Relaxed structures: amorphous SiO2/HfO2 with an oxide layer of 75% Ac and 25% Zr

Each slab has the added oxide between SiO2 below and HfO2 above. Learned potentials melted, quenched and relaxed it. DFT then relaxed only its middle, for up to 12 steps.

A slab (Ac6Hf24O109Si24Zr2), relaxed in r2SCAN:
165
Lattice="10.5 0 0 0 10.5 0 0 0 30" pbc="T T F"
O 4.413 2.258 5.449
O 3.94 5.146 5.499
O 2.058 3.404 5.638
O 4.41 7.723 5.753
O 5.436 10.142 5.84
O 2.868 0.084 5.909
O 1.858 6.798 5.908
Si 3.628 3.621 5.983
O 9.622 7.086 5.957
O 0.536 1.276 6.146
O 7.02 7.79 6.114
Si 4.308 0.776 6.197
Si 3.434 6.524 6.235
O 0.703 9.109 6.327
Si 5.616 8.594 6.404
O 10.113 3.799 6.478
Si 0.883 2.815 6.567
O 7.891 5.193 6.587
Si 0.564 7.515 6.585
Si 1.424 10.497 6.646
Si 8.194 6.815 6.708
O 8.135 2.381 7.299
Si 8.693 3.921 7.252
O 3.928 3.719 7.572
O 4.317 1.161 7.789
O 3.536 6.479 7.845
O 5.439 8.671 8.021
O 1.507 2.741 8.083
O 0.491 7.145 8.181
O 1.609 0.13 8.268
O 6.822 0.281 8.317
O 8.406 7.182 8.289
Si 4.563 2.6 8.526
Si 7.302 1.797 8.583
O 6.127 2.892 8.624
O 8.848 4.271 8.812
Si 1.221 1.483 9.07
Si 9.74 7.282 9.227
Si 6.03 9.64 9.171
Si 3.544 6.256 9.462
O 10.337 1.709 9.809
O 9.819 8.792 9.777
O 5.148 6.106 9.919
O 2.744 4.97 9.954
O 4.759 10.327 9.966
O 7.893 1.788 10.097
O 4.252 2.493 10.114
O 2.264 1.205 10.332
Si 8.898 4.729 10.327
O 2.906 7.562 10.254
O 9.714 6.15 10.383
O 6.859 8.937 10.354
Si 3.852 0.977 10.598
O 7.416 4.968 10.97
Si 9.201 1.841 11.091
O 9.716 3.654 11.21
Si 5.94 5.658 11.26
Si 9.961 9.118 11.352
O 9.713 0.192 11.652
Si 2.363 7.799 11.782
O 0.841 8.423 11.836
Si 7.12 8.442 11.875
Ac 2.478 3.893 11.968
O 6.37 7.019 12.133
O 8.726 8.287 12.052
O 4.127 0.982 12.206
O 5.051 4.788 12.272
O 3.297 8.99 12.417
O 8.543 2.102 12.623
O 2.538 6.436 12.655
O 1.7 0.658 12.964
O 6.588 9.457 13.03
Si 3.104 10.46 13.088
Ac 8.993 4.814 13.894
Ac 6.165 1.829 13.998
Ac 10.207 0.981 14.148
O 0.5 3.482 14.167
O 3.472 3.721 14.197
Ac 4.323 6.033 14.486
Si 7.208 9.347 14.595
O 3.708 10.436 14.554
O 8.178 8.083 14.73
O 7.964 0.26 14.824
O 7.227 3.699 14.85
O 1.339 8.734 15.142
Zr 2.033 3.406 15.657
O 6.011 9.295 15.67
O 1.538 1.356 15.808
O 2.257 5.68 15.783
O 9.722 6.044 15.899
O 6.478 6.189 16.015
Hf 2.409 10.094 16.054
O 6.094 1.622 16.467
Zr 1.014 7.153 16.54
Hf 8.108 7.236 16.586
O 3.609 3.525 16.978
Ac 6.292 4.006 17.18
O 9.939 8.372 17.234
O 4.041 10.322 17.274
Hf 6.132 10.431 17.404
O 0.978 3.587 17.506
O 2.365 8.42 17.509
O 7.479 8.764 17.892
O 8.367 5.944 18.231
O 8.356 3.332 18.307
O 1.056 5.94 18.341
O 4.493 5.459 18.358
Hf 2.664 4.551 18.463
O 1.179 0.058 18.561
O 7.92 0.644 18.57
Hf 9.999 4.553 18.567
Hf 9.339 9.611 18.671
Hf 3.194 9.612 18.928
O 5.169 0.253 19.346
O 2.806 2.743 19.579
O 4.18 8.193 19.727
Hf 8.303 2.085 19.869
O 10.267 2.941 19.874
Hf 1.115 1.449 20.018
O 6.326 2.663 20.069
Hf 4.578 6.371 20.089
Hf 8.24 6.645 20.118
O 9.186 8.377 20.13
Hf 4.54 1.872 20.198
O 9.795 0.474 20.438
O 2.976 5.298 20.5
O 9.645 5.363 20.485
O 6.433 5.743 20.532
O 2.863 0.344 20.598
O 1.095 1.435 22.199
O 4.596 1.433 22.197
O 8.097 1.433 22.197
O 1.095 6.686 22.207
O 4.595 6.684 22.202
O 8.1 6.682 22.205
O 1.098 4.16 22.399
O 4.596 4.159 22.398
O 8.099 4.157 22.397
O 1.098 9.408 22.396
O 4.598 9.407 22.394
O 8.102 9.406 22.397
Hf 2.848 0.022 22.682
Hf 6.35 0.02 22.681
Hf 9.849 0.022 22.684
Hf 2.847 5.274 22.69
Hf 6.349 5.271 22.688
Hf 9.848 5.274 22.691
Hf 1.097 2.686 23.785
Hf 4.597 2.683 23.783
Hf 8.098 2.683 23.783
Hf 1.098 7.938 23.789
Hf 4.598 7.936 23.786
Hf 8.1 7.936 23.788
O 2.85 1.391 24.153
O 6.348 1.391 24.151
O 9.845 1.39 24.156
O 2.846 3.832 24.213
O 6.348 3.832 24.211
O 9.848 3.831 24.213
O 2.853 6.642 24.162
O 6.345 6.643 24.157
O 9.846 6.641 24.165
O 2.847 9.084 24.209
O 6.35 9.084 24.209
O 9.85 9.082 24.212

A slab (Ac6Hf24O109Si24Zr2), relaxed in r2SCAN:
165
Lattice="10.5 0 0 0 10.5 0 0 0 30" pbc="T T F"
O 0.461 9.756 5.298
O 0.655 1.933 5.403
O 9.621 7.134 5.493
O 3.019 0.403 5.731
O 9.746 4.379 5.797
Si 1.363 0.512 5.907
Si 9.87 8.713 5.992
O 8.379 9.39 5.981
Si 10.28 2.947 6.388
Si 9.252 5.818 6.441
O 5.738 10.232 6.41
O 7.651 5.815 6.846
O 3.642 8.702 6.849
Si 4.124 10.233 6.788
O 8.962 2.128 6.926
O 4.944 6.432 6.924
Si 7.14 9.61 7.038
O 2.16 6.698 7.387
O 0.056 8.493 7.444
O 1.25 0.537 7.524
Si 6.43 6.566 7.639
Si 3.674 7.267 7.559
O 0.745 3.134 7.704
O 6.796 8.162 7.702
O 10.139 5.967 7.797
Si 0.728 7.141 8.04
O 7.773 0.113 8.152
O 4.055 0.388 8.282
Si 8.644 1.46 8.378
Si 0.999 1.764 8.56
O 10.053 1.363 9.194
O 6.143 5.999 9.161
O 3.961 7.389 9.155
O 7.689 2.276 9.407
O 2.211 1.76 9.609
O 0.952 7.529 9.599
Si 3.296 0.531 9.687
O 2.532 9.665 10.05
Si 5.073 6.759 10.161
Si 1.362 8.705 10.636
O 4.465 0.914 10.734
Si 7.931 2.18 11.007
O 0.137 9.681 11.038
O 5.663 7.994 11.059
O 4.444 5.746 11.227
O 8.82 3.479 11.363
O 8.485 0.721 11.498
O 3.909 3.321 11.585
Si 4.877 2.062 11.776
O 6.481 2.435 11.753
O 1.91 7.932 11.956
Si 9.439 9.998 12.091
O 8.621 8.569 12.219
Si 4.066 4.72 12.427
O 0.513 4.017 12.627
Si 9.43 4.283 12.636
O 9.067 5.881 12.586
Si 5.679 8.064 12.686
O 3.193 9.938 13.032
O 2.72 5.166 13.214
O 6.818 7.077 13.246
Si 8.452 7.263 13.204
Si 2.792 8.338 13.24
O 5.844 9.615 13.248
O 4.711 1.525 13.292
O 4.249 7.586 13.311
O 5.201 4.46 13.531
O 9.906 10.398 13.569
Si 4.545 0.007 13.809
O 8.773 3.567 13.931
Si 1.515 4.271 13.894
Zr 6.781 3.428 14.307
O 2.146 2.932 14.53
O 8.924 7.6 14.701
O 2.082 8.216 14.654
Ac 1.399 0.598 15.074
O 0.695 4.998 15.09
O 6.719 1.761 15.222
Ac 7.893 10.22 15.323
O 4.26 10.418 15.357
O 7.049 4.62 15.783
O 6.463 8.286 16.1
O 9.659 1.053 16.177
Ac 0.42 7.252 16.253
Ac 9.758 3.385 16.702
Ac 3.526 3.825 16.736
Zr 7.086 6.504 16.656
Ac 3.975 8.335 16.747
O 1.788 9.675 17.026
O 1.912 1.997 17.143
O 5.233 6.022 17.236
O 9.014 5.975 17.179
O 2.263 6.07 17.204
Hf 1.77 0.497 18.556
O 4.256 2.304 18.665
O 3.849 10.133 18.718
O 10.371 2.065 18.83
O 0.246 4.698 18.816
O 7.192 7.266 18.785
O 7.195 10.035 18.768
O 10.46 10.008 18.844
O 7.263 2.05 18.918
O 7.218 4.814 18.939
O 0.232 7.27 18.926
O 3.675 4.776 18.993
O 3.743 7.368 19.072
Hf 8.876 0.694 19.344
Hf 5.53 0.783 19.251
Hf 5.435 5.915 19.333
Hf 9.006 5.923 19.273
Hf 1.963 5.987 19.268
Hf 0.281 3.288 20.42
Hf 3.691 3.273 20.424
Hf 7.18 8.6 20.395
Hf 0.19 8.656 20.43
O 1.921 9.765 20.383
Hf 7.231 3.388 20.456
Hf 3.667 8.768 20.484
O 2.006 1.956 20.65
O 5.455 4.434 20.73
O 9.02 4.439 20.671
O 1.943 4.494 20.703
O 5.476 9.764 20.666
O 8.879 9.729 20.759
O 5.457 1.913 20.92
O 5.557 7.219 20.905
O 8.922 7.219 20.855
O 1.934 7.275 20.914
O 8.938 1.931 20.953
O 0.212 3.099 22.564
O 3.709 3.101 22.562
O 7.211 3.102 22.562
O 0.215 8.352 22.558
O 3.713 8.351 22.56
O 7.215 8.352 22.559
O 0.212 0.573 22.758
O 3.712 0.574 22.755
O 7.214 0.576 22.756
O 0.209 5.824 22.759
O 3.713 5.824 22.757
O 7.21 5.824 22.757
Hf 1.961 1.688 23.046
Hf 5.463 1.688 23.044
Hf 8.963 1.689 23.047
Hf 1.961 6.938 23.042
Hf 5.462 6.939 23.043
Hf 8.96 6.938 23.044
Hf 0.21 4.352 24.148
Hf 3.711 4.351 24.146
Hf 7.209 4.352 24.146
Hf 0.212 9.599 24.145
Hf 3.712 9.602 24.144
Hf 7.213 9.602 24.144
O 1.962 3.056 24.519
O 5.461 3.055 24.517
O 8.963 3.057 24.519
O 1.961 8.306 24.513
O 5.464 8.308 24.514
O 8.962 8.307 24.515
O 1.962 0.247 24.572
O 5.461 0.248 24.569
O 8.961 0.248 24.573
O 1.961 5.497 24.57
O 5.461 5.498 24.571
O 8.958 5.497 24.573

A slab (Ac6Hf24O109Si24Zr2), relaxed in r2SCAN:
165
Lattice="10.5 0 0 0 10.5 0 0 0 30" pbc="T T F"
O 3.448 8.718 5.275
O 0.634 7.739 5.43
O 6.03 9.548 5.405
O 8.596 8.468 5.763
O 4.009 0.845 5.871
O 7.993 0.663 6.037
Si 2.166 7.961 6.001
Si 4.506 9.771 5.986
O 9.42 3.087 6.155
O 9.349 5.873 6.247
O 2.666 6.396 6.227
Si 7.485 9.611 6.178
O 3.148 3.468 6.339
Si 9.773 7.464 6.319
O 10.472 0.589 6.421
Si 9.185 1.55 6.715
Si 3.411 1.947 6.934
Si 2.521 4.906 6.935
Si 9.834 4.478 6.96
O 0.948 4.583 7.109
O 1.863 9.152 7.115
Si 1.078 0.036 7.477
O 2.069 1.305 7.592
O 4.611 9.432 7.584
O 7.209 9.273 7.741
O 10.144 7.732 7.896
O 4.399 2.02 8.232
O 8.902 1.745 8.315
O 3.348 5.159 8.293
O 9.188 4.302 8.449
Si 5.838 8.989 8.539
O 0.243 10.16 8.817
O 5.655 7.423 8.927
Si 9.142 2.98 9.326
Si 10.294 8.635 9.268
Si 3.79 2.07 9.839
O 5.72 9.885 9.826
O 0.164 2.827 9.87
Si 3.597 5.093 9.867
O 9.008 9.076 10.145
O 5.135 5.295 10.191
O 7.96 3.27 10.35
O 3.372 3.562 10.334
O 0.741 7.757 10.268
O 2.372 1.372 10.403
Si 6.022 6.617 10.352
O 2.75 6.177 10.689
O 5.038 1.596 10.811
O 7.423 5.909 10.848
Si 6.121 0.356 11.005
O 7.687 0.711 10.956
Si 0.903 1.91 10.968
O 10.38 0.706 11.337
Si 9.003 10.269 11.304
Si 1.562 6.972 11.441
O 5.445 7.664 11.432
Si 7.678 4.378 11.526
O 0.756 5.786 12.23
O 0.954 2.957 12.292
O 9.134 4.44 12.285
O 5.781 10.119 12.417
O 6.566 3.812 12.485
O 1.969 8.05 12.568
O 8.855 9.604 12.699
Si 0.158 4.363 12.774
Si 5.636 8.508 12.799
O 2.562 0.054 13.464
Ac 4.729 2.632 13.493
O 6.765 7.79 13.644
O 4.289 8.431 13.715
Si 2.728 8.982 13.73
Ac 9.218 7.8 14.145
O 0.221 4.287 14.397
O 4.745 4.649 14.569
Ac 0.887 1.195 14.896
O 2.732 2.651 15.241
O 2.176 8.66 15.216
O 9.893 9.779 15.206
O 8.557 5.417 15.372
Si 10.139 5.213 15.726
Ac 5.842 6.712 15.702
O 0.451 6.605 15.835
O 5.308 2.351 15.854
O 7.816 8.234 16.152
Hf 3.91 3.887 16.282
O 3.235 5.843 16.27
O 7.302 0.848 16.648
Ac 7.671 3.229 16.674
Zr 8.633 9.939 16.738
Zr 2.364 7.391 16.827
O 10.251 4.279 17.026
O 10.204 1.032 17.069
O 5.712 4.704 17.125
O 4.236 8.347 17.351
Ac 5.085 0.852 17.816
O 3.774 3.198 18.334
O 1.477 6.802 18.646
O 9.159 9.593 18.727
O 6.441 2.789 18.844
O 9.066 2.761 18.816
O 6.397 9.549 18.828
O 6.58 6.322 18.93
O 1.22 9.722 18.891
Hf 10.415 1.045 19.048
O 1.135 2.726 18.957
O 4.031 6.184 18.963
O 9.42 6.28 18.981
Hf 10.301 4.389 19.127
Hf 5.239 4.526 19.177
Hf 5.244 7.874 19.155
Hf 10.385 8.034 19.378
O 3.596 0.916 19.911
Hf 2.637 2.721 20.258
Hf 7.719 2.641 20.431
Hf 2.596 6.259 20.385
O 3.673 8.244 20.373
Hf 7.665 9.779 20.423
O 8.958 0.921 20.484
Hf 7.898 6.241 20.463
Hf 2.458 9.863 20.477
O 3.704 4.403 20.645
O 8.921 4.433 20.633
O 1.175 4.716 20.666
O 8.928 8.056 20.757
O 1.202 1.026 20.889
O 6.483 0.969 20.916
O 6.433 4.514 20.871
O 1.176 7.981 20.928
O 6.401 7.996 20.916
O 2.333 2.773 22.541
O 7.583 2.763 22.542
O 2.335 6.262 22.536
O 7.585 6.266 22.539
O 2.335 9.765 22.54
O 7.586 9.759 22.541
O 5.058 2.763 22.735
O 10.306 2.768 22.732
O 5.06 6.263 22.732
O 10.309 6.266 22.729
O 5.059 9.762 22.732
O 10.311 9.768 22.735
Hf 0.923 1.019 23.025
Hf 6.174 1.012 23.026
Hf 0.926 4.517 23.022
Hf 6.175 4.514 23.025
Hf 0.926 8.014 23.02
Hf 6.178 8.012 23.025
Hf 3.589 2.764 24.123
Hf 8.84 2.765 24.125
Hf 3.59 6.262 24.121
Hf 8.843 6.263 24.122
Hf 3.591 9.761 24.123
Hf 8.841 9.763 24.124
O 2.297 1.02 24.494
O 4.737 1.011 24.548
O 7.546 1.014 24.495
O 2.298 4.52 24.498
O 4.74 4.513 24.549
O 7.549 4.517 24.495
O 9.99 4.515 24.548
O 2.299 8.014 24.492
O 4.739 8.012 24.549
O 7.55 8.015 24.499
O 9.991 8.013 24.545
O 9.987 1.016 24.55

A slab (Ac6Hf24O109Si24Zr2), relaxed in r2SCAN:
165
Lattice="10.5 0 0 0 10.5 0 0 0 30" pbc="T T F"
O 6.463 9.793 5.397
O 0.962 0.732 5.45
O 8.982 10.395 5.458
O 8.366 7.775 5.635
O 3.79 0.089 5.678
O 9.45 2.54 5.698
O 7.145 3.904 5.778
O 9.337 5.275 6.008
Si 7.912 9.303 5.976
Si 9.97 1.032 6.058
O 4.889 5.607 6.081
O 4.597 8.189 6.125
Si 5.062 9.721 6.235
Si 2.286 0.317 6.314
O 4.737 3.018 6.321
Si 8.681 3.822 6.346
Si 5.747 4.28 6.512
Si 9.066 6.73 6.689
Si 4.341 6.861 6.986
O 0.046 7.358 7.02
O 1.889 9.407 7.026
O 2.49 1.681 7.188
O 2.732 6.909 7.331
Si 3.699 2.698 7.51
Si 1.471 7.931 7.583
O 7.829 9.237 7.609
O 9.979 0.842 7.674
O 5.452 10.163 7.774
O 8.011 6.479 7.949
O 8.748 3.639 7.965
O 3.157 4.156 8.051
O 6.177 4.528 8.063
O 5.326 6.929 8.295
O 4.516 2.015 8.729
O 0.675 4.201 8.69
Si 6.609 5.971 8.67
Si 6.807 9.943 8.664
O 7.574 0.851 8.99
Si 9.208 0.789 9.084
Si 9.759 3.623 9.225
O 1.358 8.201 9.16
Si 2.197 4.401 9.358
O 9.762 2.103 9.87
O 9.481 9.888 9.851
O 6.452 9.164 10.021
O 2.384 5.724 10.213
Si 3.994 2.173 10.261
O 2.682 3.12 10.293
O 6.936 5.943 10.253
O 9.183 4.526 10.424
O 9.294 7.125 10.493
Si 9.559 8.658 10.915
O 3.529 0.785 11.044
Si 8.412 5.832 10.964
O 5.288 2.658 11.148
Ac 2.474 7.927 11.073
Si 6.694 9.419 11.611
O 0.368 8.901 11.777
O 6.849 0.53 11.933
O 8.245 8.95 11.937
Si 6.03 1.895 12.375
O 5.594 8.724 12.503
O 8.279 5.632 12.568
Si 3.267 0.885 12.68
O 2.156 2.036 12.933
O 7.171 2.784 13.066
O 2.854 9.931 13.234
O 4.78 1.295 13.309
Ac 9.486 0.275 13.38
O 10.076 2.918 13.609
Zr 8.496 4.147 13.906
Si 1.16 2.588 14.152
O 0.083 8.896 14.441
O 1.738 3.937 14.737
Ac 5.032 9.197 14.836
O 0.853 1.143 14.894
O 2.999 8.029 15.332
Hf 1.754 9.629 15.26
O 8.207 10.253 15.31
O 5.158 5.096 15.389
O 9.151 5.449 15.496
O 7.462 3.595 15.585
O 3.438 0.275 15.701
Ac 2.917 5.4 16.231
Ac 9.284 8.129 16.213
Si 6.146 4.279 16.337
O 5.544 2.821 16.855
O 10.212 3.36 16.947
Si 9.89 4.947 16.875
O 0.549 6.144 16.942
O 0.66 9.528 16.939
Ac 7.816 1.517 17.028
O 5.819 10.331 16.966
Zr 4.013 1.489 17.131
O 2.679 2.958 17.087
O 6.65 5.262 17.538
Hf 1.154 2.61 18.322
O 2.251 0.785 18.402
O 9.327 5.241 18.424
O 4.161 5.101 18.607
O 10.136 1.103 18.703
O 4.585 8 18.672
O 9.842 8.089 18.741
O 1.521 4.585 18.829
O 1.899 8.002 18.773
O 4.768 1.021 18.939
O 7.099 8.062 18.879
Hf 5.786 9.712 18.89
Hf 5.776 6.324 19.04
Hf 0.8 9.771 18.968
Hf 0.711 6.4 19.12
O 7.526 0.126 19.282
O 7.788 2.819 19.438
O 2.077 2.653 20.172
Hf 8.589 4.458 20.195
Hf 8.856 1.231 20.288
Hf 3.198 4.489 20.26
O 7.351 6.049 20.346
Hf 8.564 7.905 20.26
Hf 3.276 8.024 20.313
Hf 3.362 1.11 20.352
O 2.16 9.835 20.515
O 2.128 6.299 20.606
O 9.88 6.339 20.724
O 4.755 9.71 20.742
O 9.78 9.785 20.689
O 4.484 2.891 20.834
O 9.911 2.953 20.799
O 4.671 6.359 20.794
O 3.456 1.08 22.421
O 8.709 1.086 22.406
O 3.457 4.569 22.427
O 8.709 4.581 22.407
O 3.459 8.067 22.42
O 8.711 8.079 22.404
O 0.734 1.082 22.616
O 5.98 1.081 22.604
O 0.735 4.58 22.619
O 5.982 4.58 22.61
O 0.737 8.082 22.611
O 5.983 8.078 22.6
Hf 4.862 2.829 22.906
Hf 10.119 2.832 22.898
Hf 4.864 6.328 22.905
Hf 10.12 6.332 22.894
Hf 4.866 9.828 22.898
Hf 10.121 9.831 22.895
Hf 2.202 1.077 24.007
Hf 7.45 1.082 23.989
Hf 2.2 4.576 24.011
Hf 7.454 4.582 23.991
Hf 2.202 8.077 24.005
Hf 7.453 8.081 23.986
O 1.05 2.829 24.435
O 3.493 2.822 24.384
O 6.301 2.831 24.426
O 8.74 2.835 24.363
O 1.049 6.332 24.431
O 3.492 6.326 24.38
O 6.302 6.335 24.426
O 8.741 6.335 24.358
O 1.051 9.829 24.433
O 3.493 9.823 24.368
O 6.302 9.831 24.419
O 8.741 9.832 24.356

A slab (Ac6Hf24O109Si24Zr2), relaxed in r2SCAN:
165
Lattice="10.5 0 0 0 10.5 0 0 0 30" pbc="T T F"
O 3.967 4.629 5.277
O 3.258 1.998 5.512
O 1.226 3.705 5.568
O 4.621 7.228 5.61
Si 2.859 3.557 5.872
O 6.643 5.344 5.94
Si 5.016 5.669 6.024
O 9.648 1.973 6.341
O 9.304 4.615 6.32
O 6.356 9.007 6.274
O 3.869 9.921 6.329
O 8.404 7.239 6.378
Si 4.815 8.59 6.544
O 8.76 9.915 6.501
Si 10.417 3.417 6.551
Si 8.084 5.656 6.705
Si 3.644 0.997 6.759
Si 7.81 8.662 6.906
Si 8.967 0.831 7.289
O 5.014 1.647 7.348
O 2.965 3.715 7.483
O 4.716 5.544 7.602
O 7.546 1.38 7.847
O 2.458 1.23 7.901
O 0.539 3.223 8.07
O 4.599 8.04 8.073
O 8.011 5.58 8.333
O 2.336 6.853 8.257
Si 2.073 2.758 8.436
Si 6.07 1.26 8.495
Si 3.93 6.607 8.5
O 7.625 8.585 8.54
O 9.85 0.458 8.584
O 5.637 10.237 8.863
O 10.43 6.488 9.057
O 0.984 8.976 9.149
Si 1.203 7.372 9.303
Si 9.12 5.638 9.536
O 6.027 2.348 9.734
Si 6.591 9.139 9.679
Si 0.138 10.16 9.737
O 2.429 2.93 9.967
O 9.473 4.189 10.041
O 4.006 6.517 10.112
O 6.124 7.786 10.471
O 6.201 4.979 10.577
O 1.176 0.485 10.68
O 8.356 6.464 10.719
O 1.633 7.1 10.85
O 9.607 9.578 10.789
O 7.175 10.048 10.926
Si 5.958 3.405 11.001
O 3.278 9.088 11.012
Si 6.787 6.407 11.059
Si 3.179 7.446 11.19
Si 3.033 2.661 11.446
O 4.438 3.417 11.595
Ac 9.513 2.658 11.716
Si 2.337 10.271 11.688
O 3.285 1.096 11.803
Si 8.468 9.753 11.891
O 6.981 3.056 12.196
O 1.865 3.321 12.382
O 8.456 8.32 12.598
O 6.603 6.519 12.738
O 3.63 7.01 12.651
O 8.778 0.416 12.962
O 1.674 9.669 13.015
O 9.213 4.364 13.274
Si 7.625 7.538 13.69
O 0.38 1.877 13.814
Si 1.687 2.836 13.962
Zr 4.774 7.621 14.152
O 3.106 2.304 14.43
O 6.566 8.486 14.432
Ac 6.863 4.241 14.567
Hf 10.037 5.319 14.722
O 8.325 6.516 14.681
Hf 9.945 0.35 14.795
O 9.988 8.94 14.771
O 1.189 4.065 14.893
O 1.087 6.641 14.91
Zr 1.498 8.645 14.905
O 3.668 8.998 14.92
O 4.921 6.041 15.331
O 1.238 0.087 15.724
O 8.947 4.357 16.058
Ac 3.608 0.85 16.172
O 8.575 0.96 16.176
Ac 2.754 5.305 16.421
O 5.877 3.064 16.537
O 2.198 8.058 16.828
O 6.062 10.329 16.854
Si 7.549 0.286 17.234
O 2.852 3.006 17.158
O 8.239 9.546 18.05
Ac 9.409 3.246 18.108
Ac 5.798 8.166 18.181
Hf 5.769 2.895 18.441
O 7.428 1.437 18.471
O 1.108 4.461 18.499
O 3.766 6.641 18.552
O 4.221 1.497 18.722
Hf 2.203 8.075 18.738
O 0.75 1.763 18.8
O 0.429 6.94 18.76
O 7.861 6.999 18.787
Hf 2.433 2.944 19.075
O 7.129 4.198 19.095
O 4.344 4.084 19.205
Hf 9.45 8.268 19.207
O 3.667 9.381 19.163
O 0.761 9.454 19.193
O 6.088 9.7 20.103
O 9.447 4.546 20.207
Hf 4.343 0.344 20.326
Hf 0.445 0.56 20.332
Hf 0.658 5.531 20.26
Hf 3.943 5.666 20.336
Hf 7.732 5.682 20.286
Hf 7.619 0.477 20.376
O 9.194 9.72 20.577
O 2.318 4.357 20.689
O 5.81 6.546 20.677
O 2.329 7.004 20.738
O 2.416 1.376 20.75
O 5.922 1.721 20.789
O 9.299 1.735 20.759
O 9.387 7.013 20.85
O 0.608 0.504 22.448
O 0.61 5.754 22.448
O 4.112 0.505 22.453
O 7.609 0.506 22.451
O 4.112 5.755 22.451
O 7.605 5.755 22.453
O 0.612 3.03 22.643
O 4.113 3.032 22.644
O 7.607 3.032 22.645
O 0.61 8.281 22.643
O 4.113 8.281 22.644
O 7.608 8.283 22.643
Hf 2.362 1.916 22.931
Hf 5.86 1.914 22.935
Hf 9.359 1.916 22.933
Hf 2.36 7.167 22.93
Hf 5.861 7.165 22.934
Hf 9.359 7.167 22.932
Hf 0.611 4.501 24.032
Hf 4.112 4.501 24.035
Hf 7.609 4.5 24.037
Hf 0.611 9.754 24.033
Hf 4.113 9.751 24.035
Hf 7.611 9.752 24.035
O 2.357 0.547 24.405
O 5.864 0.545 24.411
O 9.362 0.546 24.408
O 2.357 5.795 24.401
O 5.86 5.794 24.409
O 9.362 5.793 24.402
O 2.363 3.353 24.458
O 5.859 3.351 24.466
O 9.36 3.352 24.459
O 2.363 8.606 24.456
O 5.861 8.602 24.462
O 9.359 8.603 24.459
